Relaxed point defects in BaGe2Mn4FeSb (P4/mmm)

Each is one defect in a periodic cell, named by the atoms that it adds and removes. Nearby atoms may have rearranged, and its site needn't be the most stable one. Unless it was free, the lattice is the bulk crystal's, which may come from another functional.

One interstitial O atom (Ba8Fe8Ge16Mn32OSb8, net moment 0.1 μB), relaxed in r2SCAN with the lattice free:
73
Lattice="8.6413 0 0 8.6413 8.6413 0 -21.6032 -21.6032 19.2427" pbc="T T T"
Ba 8.644 4.32 -0.001
Ba 12.964 8.64 -0.001
Ba 0.002 -0.001 0.053
Ge 2.223 2.219 1.839
Ge 6.423 2.219 1.839
Ge 6.423 6.42 1.839
Ge 10.864 6.42 1.839
O 0.002 -0.001 2.747
Mn 0.002 -2.094 3.124
Mn 2.095 -0.001 3.124
Mn 6.55 -0.001 3.124
Mn 8.644 2.092 3.124
Mn 4.323 -2.191 3.181
Mn 4.323 2.189 3.181
Mn 6.454 4.32 3.181
Mn 10.833 4.32 3.181
Ge 0.002 -4.322 4.505
Ge 4.323 -0.001 4.505
Ge -4.318 -4.322 4.661
Fe -2.147 -2.151 4.656
Fe 2.152 -2.151 4.656
Fe 2.152 2.149 4.656
Fe 6.494 2.149 4.656
Ge 0.002 -0.001 5.006
Mn -4.318 -6.506 6.067
Mn 0.002 -6.373 6.086
Mn -2.134 -4.322 6.067
Mn 2.139 -4.322 6.067
Mn 0.002 -2.27 6.086
Mn 4.323 -2.138 6.067
Mn 2.272 -0.001 6.086
Mn 6.374 -0.001 6.086
Sb -6.479 -6.482 7.676
Sb -2.158 -6.482 7.676
Sb -2.158 -2.162 7.676
Sb 2.163 -2.162 7.676
Ba -8.639 -8.642 9.614
Ba -4.318 -8.642 9.614
Ba -4.318 -4.322 9.614
Ba 0.002 -4.322 9.614
Sb -10.8 -10.803 11.558
Sb -6.478 -10.803 11.558
Sb -6.478 -6.482 11.558
Sb -2.158 -6.482 11.558
Mn -10.8 -12.963 13.159
Mn -6.478 -12.963 13.159
Mn -8.639 -10.802 13.158
Mn -4.318 -10.803 13.159
Mn -6.479 -8.642 13.158
Mn -2.158 -8.642 13.158
Mn -4.318 -6.482 13.159
Mn 0.002 -6.482 13.158
Fe -15.119 -15.122 14.574
Fe -10.8 -15.122 14.574
Ge -12.96 -12.963 14.618
Ge -8.639 -12.963 14.615
Fe -10.8 -10.804 14.574
Fe -6.478 -10.804 14.574
Ge -8.639 -8.642 14.617
Ge -4.318 -8.642 14.615
Mn -15.118 -17.284 16.056
Mn -10.801 -17.284 16.056
Mn -12.96 -15.122 16.061
Mn -8.639 -15.122 16.056
Mn -10.8 -12.963 16.061
Mn -6.478 -12.963 16.061
Mn -8.639 -10.804 16.056
Mn -4.318 -10.804 16.061
Ge -19.44 -19.443 17.367
Ge -15.121 -19.443 17.367
Ge -15.121 -15.124 17.367
Ge -10.799 -15.124 17.367
Ba -17.28 -17.284 19.197
